Relaxed structures: F-43m ScPdSb(110) on R-3c LaAlO3(10-14)

3 cells of ScPdSb(110) on 2 of LaAlO3(10-14), with [1-1-2] along [20-2-1]; the film is strained by −2.4% and −2.5% in the plane and +2.1% along its normal. The learned potential PET-MAD placed the film on the substrate, for up to three pairs of terminations. DFT then relaxed up to 6 Å on each side of the interface, with the rest of the substrate held and the rest of the film rigid, and the same atoms of each slab alone.

The interface (28 Al, 28 La, 84 O, 30 Pd, 30 Sb and 30 Sc atoms), relaxed in r2SCAN+rVV10:
230
Lattice="0 7.5583 0 -10.6992 0 0 0 0 53.76" pbc="T T F"
O -9.023 3.75 6.515
O -3.673 3.75 6.515
O -7.03 7.53 6.517
O -1.681 7.53 6.517
O -10.662 1.844 7.488
La -8.033 1.843 7.465
O -5.313 1.844 7.488
La -2.683 1.843 7.465
La -8.016 5.625 7.464
O -5.384 5.625 7.486
La -2.667 5.625 7.464
O -0.035 5.625 7.486
Al -10.488 3.741 7.606
Al -5.138 3.741 7.606
Al -5.562 7.52 7.607
Al -0.212 7.52 7.607
O -6.793 3.704 8.615
O -1.443 3.704 8.615
O -9.258 7.483 8.62
O -3.909 7.483 8.62
O -6.54 0.001 9.116
O -1.19 0.001 9.116
O -9.511 3.781 9.115
O -4.161 3.781 9.115
La -10.692 1.851 10.219
O -8.101 1.855 10.193
La -5.343 1.851 10.219
O -2.752 1.855 10.193
Al -8.023 3.744 10.198
Al -2.673 3.744 10.198
O -7.946 5.633 10.193
La -5.358 5.63 10.219
O -2.597 5.633 10.193
La -0.008 5.63 10.219
Al -8.027 7.523 10.199
Al -2.677 7.523 10.199
O -6.571 3.674 11.412
O -1.222 3.674 11.412
O -9.477 7.453 11.413
O -4.128 7.453 11.413
O -6.819 0.045 11.68
O -1.47 0.045 11.68
O -9.23 3.824 11.68
O -3.88 3.824 11.68
O -10.549 1.861 12.874
La -8.024 1.861 12.874
O -5.199 1.861 12.874
La -2.675 1.861 12.874
Al -5.35 3.75 12.874
Al 0 3.75 12.874
La -8.024 5.64 12.874
O -5.5 5.64 12.874
La -2.675 5.64 12.874
O -0.15 5.64 12.874
Al -5.35 7.53 12.874
Al 0 7.53 12.874
O -6.762 3.647 14.134
O -1.413 3.647 14.134
O -9.287 7.427 14.134
O -3.937 7.427 14.134
O -6.612 0.081 14.284
O -1.262 0.081 14.284
O -9.437 3.861 14.284
O -4.087 3.861 14.284
O -8.175 1.868 15.543
La -5.35 1.868 15.543
O -2.825 1.868 15.543
La 0 1.868 15.543
Al -8.024 3.758 15.543
Al -2.675 3.758 15.543
O -7.874 5.647 15.543
La -5.35 5.647 15.543
O -2.524 5.647 15.543
La 0 5.647 15.543
Al -8.024 7.537 15.543
Al -2.675 7.537 15.543
O -6.612 3.655 16.803
O -1.262 3.655 16.803
O -9.437 7.434 16.803
O -4.087 7.434 16.803
O -6.762 0.089 16.953
O -1.413 0.089 16.953
O -9.287 3.868 16.953
O -3.937 3.868 16.953
O -10.549 1.875 18.213
La -8.024 1.875 18.213
O -5.199 1.875 18.213
La -2.675 1.875 18.213
Al -5.35 3.765 18.213
Al 0 3.765 18.213
La -8.024 5.654 18.213
O -5.5 5.654 18.213
La -2.675 5.654 18.213
O -0.15 5.654 18.213
Al -5.35 7.544 18.213
Al 0 7.544 18.213
O -6.816 3.684 19.392
O -1.469 3.655 19.421
O -9.256 7.476 19.432
O -3.912 7.477 19.472
O -6.584 0.071 19.663
O -1.232 0.101 19.695
O -9.475 3.842 19.67
O -4.129 3.843 19.691
O -2.546 5.668 20.848
La -10.68 1.896 20.861
O -8.088 1.891 20.89
La -5.351 1.894 20.869
Al -7.986 3.79 20.874
Al -2.671 3.796 20.903
La -10.698 5.678 20.877
O -7.937 5.665 20.858
La -5.349 5.654 20.887
Al -8.026 7.544 20.879
Al -2.675 7.534 20.936
O -2.812 1.882 20.975
O -6.427 3.778 21.933
O -1.204 3.736 22
O -9.488 7.511 22.03
O -4.072 7.384 22.169
O -9.229 3.841 22.394
O -6.8 7.55 22.414
O -1.472 0.04 22.523
O -3.844 3.951 22.506
O -5.293 1.845 23.433
Al -0.111 3.77 23.414
Al -10.559 0.043 23.51
O -10.608 1.923 23.476
La -8.014 1.929 23.527
O -0.025 5.669 23.499
Al -5.272 7.557 23.486
La -2.738 1.928 23.601
Al -5.421 3.763 23.648
La -8.076 5.686 23.613
O -5.538 5.736 23.829
La -2.616 5.654 23.77
O -7.098 3.794 24.32
O -1.473 3.675 24.596
O -9.124 0.133 24.68
O -4.169 7.371 24.969
Sc -5.274 5.787 26.107
Pd -4.363 3.401 26.34
Pd -0.949 0.626 26.625
Sc -1.692 3.397 26.576
Sc -8.889 0.504 26.678
Sb -3.505 0.926 26.721
Sb -10.638 5.654 26.749
Sb -7.153 2.923 26.755
Pd -7.933 5.547 26.809
Pd -4.371 7.013 28.74
Sb -3.573 4.43 28.811
Sb -10.688 1.879 28.866
Sc -5.338 1.988 28.865
Sb -7.031 6.915 28.893
Sc -1.698 6.934 28.895
Sc -8.841 4.362 28.962
Pd -0.864 4.413 29.022
Pd -8.021 1.813 29.069
Sb -3.558 0.624 31.131
Sc -5.263 5.712 31.111
Sc -8.888 0.617 31.237
Pd -0.866 0.641 31.183
Sb -7.091 3.128 31.217
Pd -4.407 3.19 31.166
Sc -1.746 3.172 31.193
Sb -10.65 5.66 31.207
Pd -7.946 5.676 31.185
Sb -10.666 1.884 33.455
Pd -7.972 1.917 33.456
Sc -5.294 1.923 33.456
Sc -8.86 4.442 33.456
Sb -3.533 4.404 33.455
Pd -0.839 4.436 33.456
Sb -7.099 6.923 33.455
Pd -4.405 6.955 33.456
Sc -1.727 6.962 33.456
Sb -3.533 0.625 35.739
Sc -8.86 0.663 35.739
Pd -0.839 0.657 35.74
Sb -7.099 3.144 35.739
Pd -4.405 3.176 35.74
Sc -1.727 3.182 35.739
Sb -10.666 5.663 35.739
Pd -7.972 5.696 35.74
Sc -5.294 5.702 35.739
Sb -10.666 1.884 38.022
Pd -7.972 1.917 38.023
Sc -5.294 1.923 38.023
Sc -8.86 4.442 38.023
Sb -3.533 4.404 38.022
Pd -0.839 4.436 38.023
Sb -7.099 6.923 38.022
Pd -4.405 6.955 38.023
Sc -1.727 6.962 38.023
Sb -3.533 0.625 40.306
Sc -8.86 0.663 40.307
Pd -0.839 0.657 40.307
Sb -7.099 3.144 40.306
Pd -4.405 3.176 40.307
Sc -1.727 3.182 40.307
Sb -10.666 5.663 40.306
Pd -7.972 5.696 40.307
Sc -5.294 5.702 40.307
Sb -10.666 1.884 42.59
Pd -7.972 1.917 42.591
Sc -5.294 1.923 42.591
Sc -8.86 4.442 42.591
Sb -3.533 4.404 42.59
Pd -0.839 4.436 42.591
Sb -7.099 6.923 42.59
Pd -4.405 6.955 42.591
Sc -1.727 6.962 42.591
Pd -0.84 0.654 44.84
Pd -4.406 3.174 44.84
Pd -7.972 5.693 44.84
Sb -3.527 0.63 44.87
Sc -8.863 0.655 44.895
Sb -7.094 3.15 44.87
Sc -1.731 3.174 44.895
Sb -10.66 5.669 44.87
Sc -5.297 5.694 44.895
Pd -8.02 1.832 47.045
Sc -5.322 1.869 47.034
Sc -8.888 4.388 47.034
Pd -0.887 4.352 47.045
Pd -4.454 6.871 47.045
Sc -1.756 6.908 47.034
Sb -0.029 1.78 47.324
Sb -3.595 4.3 47.324
Sb -7.162 6.819 47.324

The strained slab of F-43m ScPdSb(110) alone (30 Pd, 30 Sb and 30 Sc atoms), relaxed in r2SCAN+rVV10:
90
Lattice="0 7.5583 0 -10.6992 0 0 0 0 34.56" pbc="T T F"
Sb -3.618 0.573 6.851
Sb -7.185 3.092 6.851
Sb -0.052 5.612 6.851
Sc -8.91 0.661 7.126
Sc -1.777 3.18 7.126
Sc -5.343 5.7 7.126
Pd -0.89 0.65 7.155
Pd -4.457 3.17 7.155
Pd -8.023 5.689 7.155
Sb -10.669 1.957 9.295
Pd -8 1.956 9.322
Sc -5.307 1.979 9.261
Sc -8.873 4.499 9.261
Sb -3.536 4.477 9.295
Pd -0.867 4.475 9.322
Sb -7.103 6.996 9.295
Pd -4.433 6.994 9.322
Sc -1.74 7.018 9.261
Sc -8.872 0.723 11.577
Sb -3.543 0.69 11.569
Pd -0.85 0.72 11.567
Sb -7.109 3.209 11.569
Pd -4.416 3.24 11.567
Sc -1.739 3.242 11.577
Sb -10.676 5.729 11.569
Pd -7.982 5.759 11.567
Sc -5.305 5.762 11.577
Sb -10.676 1.951 13.844
Pd -7.982 1.983 13.845
Sc -5.304 1.989 13.845
Sc -8.87 4.508 13.845
Sb -3.543 4.47 13.844
Pd -0.849 4.502 13.845
Sb -7.11 6.989 13.844
Pd -4.416 7.022 13.845
Sc -1.738 7.028 13.845
Sc -8.87 0.729 16.129
Sb -3.543 0.691 16.128
Pd -0.849 0.723 16.129
Sb -7.11 3.21 16.128
Pd -4.416 3.243 16.129
Sc -1.738 3.249 16.129
Sb -10.676 5.73 16.128
Pd -7.982 5.762 16.129
Sc -5.304 5.768 16.129
Sb -10.676 1.951 18.412
Pd -7.982 1.983 18.413
Sc -5.304 1.989 18.413
Sc -8.87 4.508 18.413
Sb -3.543 4.47 18.412
Pd -0.849 4.502 18.413
Sb -7.11 6.989 18.412
Pd -4.416 7.022 18.413
Sc -1.738 7.028 18.413
Sc -8.87 0.729 20.696
Sb -3.543 0.691 20.696
Pd -0.849 0.723 20.697
Sb -7.11 3.21 20.696
Pd -4.416 3.243 20.697
Sc -1.738 3.249 20.696
Sb -10.676 5.73 20.696
Pd -7.982 5.762 20.697
Sc -5.304 5.768 20.696
Sb -10.676 1.951 22.979
Pd -7.982 1.983 22.98
Sc -5.304 1.989 22.98
Sc -8.87 4.508 22.98
Sb -3.543 4.47 22.979
Pd -0.849 4.502 22.98
Sb -7.11 6.989 22.979
Pd -4.416 7.022 22.98
Sc -1.738 7.028 22.98
Pd -0.85 0.72 25.229
Pd -4.416 3.24 25.229
Pd -7.983 5.759 25.229
Sc -8.874 0.721 25.284
Sb -3.538 0.697 25.259
Sb -7.104 3.216 25.259
Sc -1.741 3.24 25.284
Sb -10.671 5.736 25.259
Sc -5.307 5.76 25.284
Pd -8.03 1.899 27.434
Sc -5.332 1.935 27.423
Pd -0.898 4.418 27.434
Sc -8.899 4.455 27.423
Pd -4.464 6.937 27.434
Sc -1.766 6.974 27.423
Sb -0.039 1.847 27.713
Sb -3.605 4.366 27.713
Sb -7.172 6.886 27.713

The interface (28 Al, 28 La, 84 O, 30 Pd, 30 Sb and 30 Sc atoms), relaxed in r2SCAN+rVV10:
230
Lattice="0 7.5583 0 -10.6992 0 0 0 0 53.76" pbc="T T F"
O -7.047 3.746 6.508
O -1.698 3.746 6.508
O -9.006 7.523 6.506
O -3.656 7.523 6.506
O -10.644 1.879 7.469
La -8.034 1.887 7.473
O -5.295 1.879 7.469
La -2.684 1.887 7.473
La -8.015 5.663 7.473
O -5.403 5.656 7.471
La -2.665 5.663 7.473
O -0.053 5.656 7.471
Al -5.57 3.759 7.593
Al -0.221 3.759 7.593
Al -10.479 7.539 7.592
Al -5.129 7.539 7.592
O -6.769 0.034 8.65
O -1.42 0.034 8.65
O -9.282 3.813 8.656
O -3.932 3.813 8.656
O -6.559 3.696 9.082
O -1.21 3.696 9.082
O -9.491 7.476 9.082
O -4.142 7.476 9.082
La -10.697 1.863 10.221
O -8.128 1.865 10.199
La -5.348 1.863 10.221
O -2.779 1.865 10.199
Al -8.01 3.753 10.205
Al -2.66 3.753 10.205
O -7.919 5.645 10.197
La -5.352 5.641 10.222
O -2.57 5.645 10.197
La -0.003 5.641 10.222
Al -8.039 7.532 10.204
Al -2.69 7.532 10.204
O -6.644 0.058 11.495
O -1.294 0.058 11.495
O -9.403 3.838 11.497
O -4.054 3.838 11.497
O -6.74 3.661 11.605
O -1.391 3.661 11.605
O -9.307 7.439 11.606
O -3.958 7.439 11.606
O -10.549 1.861 12.88
La -8.024 1.861 12.88
O -5.199 1.861 12.88
La -2.675 1.861 12.88
Al -5.35 3.75 12.88
Al 0 3.75 12.88
La -8.024 5.64 12.88
O -5.5 5.64 12.88
La -2.675 5.64 12.88
O -0.15 5.64 12.88
Al -5.35 7.53 12.88
Al 0 7.53 12.88
O -6.762 3.647 14.139
O -1.413 3.647 14.139
O -9.287 7.427 14.139
O -3.937 7.427 14.139
O -6.612 0.081 14.289
O -1.262 0.081 14.289
O -9.437 3.861 14.289
O -4.087 3.861 14.289
O -8.175 1.868 15.549
La -5.35 1.868 15.549
O -2.825 1.868 15.549
La 0 1.868 15.549
Al -8.024 3.758 15.549
Al -2.675 3.758 15.549
O -7.874 5.647 15.549
La -5.35 5.647 15.549
O -2.524 5.647 15.549
La 0 5.647 15.549
Al -8.024 7.537 15.549
Al -2.675 7.537 15.549
O -6.612 3.655 16.809
O -1.262 3.655 16.809
O -9.437 7.434 16.809
O -4.087 7.434 16.809
O -6.762 0.089 16.959
O -1.413 0.089 16.959
O -9.287 3.868 16.959
O -3.937 3.868 16.959
O -10.549 1.875 18.219
La -8.024 1.875 18.219
O -5.199 1.875 18.219
La -2.675 1.875 18.219
Al -5.35 3.765 18.219
Al 0 3.765 18.219
La -8.024 5.654 18.219
O -5.5 5.654 18.219
La -2.675 5.654 18.219
O -0.15 5.654 18.219
Al -5.35 7.544 18.219
Al 0 7.544 18.219
O -6.735 0.029 19.51
O -1.384 0.068 19.482
O -3.991 3.863 19.521
O -6.662 3.727 19.617
O -1.318 3.687 19.58
O -9.35 3.863 19.564
O -9.404 7.46 19.618
O -4.047 7.456 19.593
O -8.077 1.878 20.842
Al -8.007 0.007 20.908
Al -2.622 0.001 20.881
La -10.686 1.855 20.883
La -5.347 1.884 20.885
O -2.766 1.874 20.863
Al -8.049 3.746 20.942
Al -2.697 3.757 20.883
La -5.354 5.654 20.87
O -2.574 5.657 20.896
La -0.008 5.658 20.886
O -8.007 5.652 20.991
O -1.099 0.066 21.987
O -6.582 0.044 22.05
O -4.119 3.791 22.072
O -9.405 3.661 22.213
O -1.423 3.684 22.372
O -3.906 7.527 22.366
O -9.222 0.088 22.491
O -6.797 3.723 22.482
O -0.028 5.602 23.449
Al -5.467 7.534 23.434
O -5.305 1.866 23.515
Al -10.626 3.759 23.505
Al -5.21 3.8 23.529
O -5.346 5.676 23.486
La -2.662 5.678 23.533
La -2.73 1.882 23.596
La -8.082 5.674 23.614
Al -0.099 7.523 23.671
La -7.981 1.833 23.751
O -0.155 1.935 23.864
O -1.786 0.01 24.352
O -6.831 7.456 24.617
O -3.772 3.916 24.697
O -9.501 3.591 24.979
Sc -10.603 1.987 26.116
Pd -9.703 7.152 26.346
Pd -6.276 4.372 26.616
Sc -7.024 7.152 26.59
Sc -3.509 4.253 26.694
Sb -8.831 4.68 26.731
Pd -2.549 1.739 26.821
Sb -5.251 1.84 26.76
Sb -1.775 6.664 26.775
Sb -8.896 0.62 28.82
Pd -9.688 3.205 28.75
Sc -7.014 3.122 28.899
Sb -1.648 3.101 28.906
Sb -5.312 5.623 28.871
Sc -10.659 5.734 28.884
Sc -3.459 0.547 28.973
Pd -6.184 0.601 29.033
Pd -2.643 5.555 29.087
Sc -10.58 1.901 31.123
Sb -8.875 4.371 31.142
Sb -5.269 1.848 31.217
Pd -2.565 1.864 31.196
Pd -6.185 4.388 31.193
Pd -9.724 6.938 31.178
Sc -7.063 6.918 31.204
Sb -1.71 6.875 31.23
Sc -3.508 4.362 31.251
Sb -8.85 0.593 33.467
Pd -6.156 0.625 33.468
Sc -3.478 0.631 33.467
Pd -9.723 3.144 33.468
Sb -1.717 3.112 33.467
Sc -7.044 3.151 33.467
Sb -5.284 5.632 33.467
Sc -10.611 5.67 33.467
Pd -2.59 5.664 33.468
Sc -10.611 1.891 35.751
Sb -5.284 1.852 35.75
Pd -2.59 1.885 35.751
Sb -8.85 4.372 35.75
Pd -6.156 4.404 35.751
Sc -3.478 4.41 35.751
Pd -9.723 6.924 35.751
Sc -7.044 6.93 35.751
Sb -1.717 6.891 35.75
Sb -8.85 0.593 38.034
Pd -6.156 0.625 38.035
Sc -3.478 0.631 38.035
Pd -9.723 3.144 38.035
Sb -1.717 3.112 38.034
Sc -7.044 3.151 38.035
Sb -5.284 5.632 38.034
Sc -10.611 5.67 38.035
Pd -2.59 5.664 38.035
Sc -10.611 1.891 40.318
Sb -5.284 1.852 40.318
Pd -2.59 1.885 40.318
Sb -8.85 4.372 40.318
Pd -6.156 4.404 40.318
Sc -3.478 4.41 40.318
Pd -9.723 6.924 40.318
Sc -7.044 6.93 40.318
Sb -1.717 6.891 40.318
Sb -8.85 0.593 42.601
Pd -6.156 0.625 42.602
Sc -3.478 0.631 42.602
Pd -9.723 3.144 42.602
Sb -1.717 3.112 42.601
Sc -7.044 3.151 42.602
Sb -5.284 5.632 42.601
Sc -10.611 5.67 42.602
Pd -2.59 5.664 42.602
Sc -10.614 1.883 44.906
Sb -5.278 1.858 44.881
Pd -2.59 1.882 44.851
Sb -8.845 4.378 44.881
Pd -6.157 4.402 44.851
Sc -3.481 4.402 44.906
Pd -9.723 6.921 44.851
Sc -7.048 6.921 44.906
Sb -1.712 6.897 44.881
Sc -3.506 0.577 47.045
Sc -7.073 3.097 47.045
Sc -10.639 5.616 47.045
Pd -6.204 0.541 47.056
Pd -9.771 3.06 47.056
Pd -2.638 5.58 47.056
Sb -8.912 0.489 47.335
Sb -1.779 3.008 47.335
Sb -5.346 5.528 47.335

The interface (28 Al, 28 La, 84 O, 30 Pd, 30 Sb and 30 Sc atoms), relaxed in r2SCAN+rVV10:
230
Lattice="0 7.5583 0 -10.6992 0 0 0 0 56" pbc="T T F"
O -6.368 3.742 7.57
O -1.018 3.742 7.57
O -6.383 7.544 7.614
O -1.034 7.544 7.614
O -8.215 1.871 8.478
O -2.865 1.871 8.478
O -8.096 5.635 8.538
La -5.431 5.641 8.536
O -2.747 5.635 8.538
La -0.081 5.641 8.536
La -5.407 1.87 8.571
La -0.058 1.87 8.571
Al -7.858 3.738 8.661
Al -2.508 3.738 8.661
Al -7.878 7.549 8.683
Al -2.529 7.549 8.683
O -9.392 3.794 9.836
O -4.043 3.794 9.836
O -9.45 7.492 9.76
O -4.1 7.492 9.76
O -6.765 3.668 10.087
O -1.415 3.668 10.087
O -6.826 0.053 10.154
O -1.476 0.053 10.154
O -10.573 1.863 11.296
La -8.053 1.879 11.321
O -5.223 1.863 11.296
La -2.703 1.879 11.321
Al -5.355 3.751 11.277
Al -0.006 3.751 11.277
La -8.053 5.626 11.274
O -5.439 5.645 11.257
La -2.703 5.626 11.274
O -0.089 5.645 11.257
Al -10.692 7.535 11.276
Al -5.343 7.535 11.276
O -9.265 7.44 12.518
O -3.915 7.44 12.518
O -6.688 3.67 12.631
O -1.338 3.67 12.631
O -9.368 3.849 12.621
O -4.018 3.849 12.621
O -6.576 0.06 12.738
O -1.226 0.06 12.738
O -8.175 1.868 13.952
La -5.35 1.868 13.952
O -2.825 1.868 13.952
La 0 1.868 13.952
Al -8.024 3.758 13.952
Al -2.675 3.758 13.952
O -7.874 5.647 13.952
La -5.35 5.647 13.952
O -2.524 5.647 13.952
La 0 5.647 13.952
Al -8.024 7.537 13.952
Al -2.675 7.537 13.952
O -6.612 3.655 15.212
O -1.262 3.655 15.212
O -9.437 7.434 15.212
O -4.087 7.434 15.212
O -6.762 0.089 15.362
O -1.413 0.089 15.362
O -9.287 3.868 15.362
O -3.937 3.868 15.362
O -10.549 1.875 16.621
La -8.024 1.875 16.621
O -5.199 1.875 16.621
La -2.675 1.875 16.621
Al -5.35 3.765 16.621
Al 0 3.765 16.621
La -8.024 5.654 16.621
O -5.5 5.654 16.621
La -2.675 5.654 16.621
O -0.15 5.654 16.621
Al -5.35 7.544 16.621
Al 0 7.544 16.621
O -6.762 3.662 17.881
O -1.413 3.662 17.881
O -9.287 7.441 17.881
O -3.937 7.441 17.881
O -6.612 0.096 18.032
O -1.262 0.096 18.032
O -9.437 3.875 18.032
O -4.087 3.875 18.032
O -8.175 1.882 19.291
La -5.35 1.882 19.291
O -2.825 1.882 19.291
La 0 1.882 19.291
Al -8.024 3.772 19.291
Al -2.675 3.772 19.291
O -7.874 5.662 19.291
La -5.35 5.662 19.291
O -2.524 5.662 19.291
La 0 5.662 19.291
Al -8.024 7.551 19.291
Al -2.675 7.551 19.291
O -6.535 3.719 20.448
O -1.283 3.715 20.59
O -9.437 7.418 20.577
O -4.023 7.455 20.628
O -6.727 0.067 20.653
O -1.418 0.05 20.745
O -9.283 3.903 20.742
O -3.909 3.87 20.691
O -10.584 1.879 21.845
O -5.202 1.877 21.894
La -2.678 1.884 21.914
Al -5.347 3.763 21.919
La -7.998 5.707 21.948
La -2.696 5.651 21.881
Al -5.37 0.023 21.978
Al -0.001 0.032 22.031
La -8.06 1.821 21.99
Al -10.696 3.726 22.032
O -5.364 5.693 21.977
O -0.178 5.656 22.079
O -6.851 3.691 22.958
O -6.671 0.047 23.273
O -1.43 3.524 23.307
O -4.082 3.815 23.333
O -9.328 7.52 23.293
O -3.926 0.132 23.483
O -1.236 0.245 23.536
O -9.492 3.753 23.51
Al -7.876 3.748 24.456
Al -2.688 3.911 24.488
O -7.987 5.612 24.45
O -8.075 1.879 24.554
La -10.548 5.685 24.624
O -2.564 5.656 24.61
Al -2.579 7.416 24.62
La -5.452 5.646 24.698
Al -7.956 7.515 24.744
La -5.437 1.912 24.769
La -10.501 1.882 25.084
O -6.424 3.781 25.459
O -3.281 2.766 25.598
O -6.376 7.504 25.795
O -0.384 3.906 26.028
O -2.286 0.561 26.19
Pd -9.418 7.209 27.259
Sc -3.065 2.163 27.542
Sc -6.749 7.24 27.741
Sb -8.455 2.233 27.798
Sc -10.21 4.533 27.755
Sb -4.909 4.812 27.863
Sb -1.256 7.087 27.876
Pd -5.74 2.223 27.977
Pd -2.227 4.694 27.985
Sc -10.156 0.923 29.969
Sb -4.842 0.886 30.039
Pd -2.158 0.853 29.982
Sb -8.529 6.01 29.951
Pd -9.321 3.444 30.127
Sc -6.649 3.441 30.074
Sb -1.308 3.385 30.072
Sc -3.13 5.897 30.088
Pd -5.837 5.977 30.146
Sc -3.071 2.128 32.297
Sb -8.446 2.187 32.34
Pd -5.747 2.151 32.317
Sc -10.214 4.683 32.336
Sb -4.898 4.701 32.349
Pd -2.198 4.661 32.333
Pd -9.337 7.206 32.31
Sc -6.672 7.205 32.342
Sb -1.32 7.223 32.303
Sc -10.213 0.884 34.599
Sb -4.886 0.922 34.598
Pd -2.192 0.89 34.599
Pd -9.325 3.409 34.599
Sc -6.647 3.403 34.599
Sb -1.32 3.442 34.598
Pd -5.758 5.929 34.599
Sc -3.08 5.923 34.599
Sb -8.452 5.961 34.598
Pd -5.758 2.15 36.882
Sc -3.08 2.143 36.882
Sb -8.452 2.182 36.882
Sc -10.213 4.663 36.882
Sb -4.886 4.701 36.882
Pd -2.192 4.669 36.882
Pd -9.325 7.188 36.882
Sc -6.647 7.182 36.882
Sb -1.32 7.221 36.882
Sc -10.213 0.884 39.166
Sb -4.886 0.922 39.165
Pd -2.192 0.89 39.166
Pd -9.325 3.409 39.166
Sc -6.647 3.403 39.166
Sb -1.32 3.442 39.165
Pd -5.758 5.929 39.166
Sc -3.08 5.923 39.166
Sb -8.452 5.961 39.165
Pd -5.758 2.15 41.45
Sc -3.08 2.143 41.45
Sb -8.452 2.182 41.449
Sc -10.213 4.663 41.45
Sb -4.886 4.701 41.449
Pd -2.192 4.669 41.45
Pd -9.325 7.188 41.45
Sc -6.647 7.182 41.45
Sb -1.32 7.221 41.449
Sc -10.213 0.884 43.733
Sb -4.886 0.922 43.733
Pd -2.192 0.89 43.734
Pd -9.325 3.409 43.734
Sc -6.647 3.403 43.733
Sb -1.32 3.442 43.733
Pd -5.758 5.929 43.734
Sc -3.08 5.923 43.733
Sb -8.452 5.961 43.733
Sb -8.447 2.176 46.013
Pd -5.759 2.152 45.982
Sc -3.084 2.152 46.038
Sc -10.216 4.671 46.038
Sb -4.88 4.695 46.013
Pd -2.193 4.672 45.982
Pd -9.325 7.191 45.982
Sc -6.65 7.191 46.038
Sb -1.314 7.215 46.013
Sc -10.241 0.937 48.176
Pd -2.24 0.974 48.188
Pd -9.373 3.494 48.188
Sc -6.675 3.457 48.176
Pd -5.807 6.013 48.188
Sc -3.108 5.976 48.176
Sb -4.948 1.026 48.466
Sb -1.382 3.545 48.466
Sb -8.514 6.065 48.466
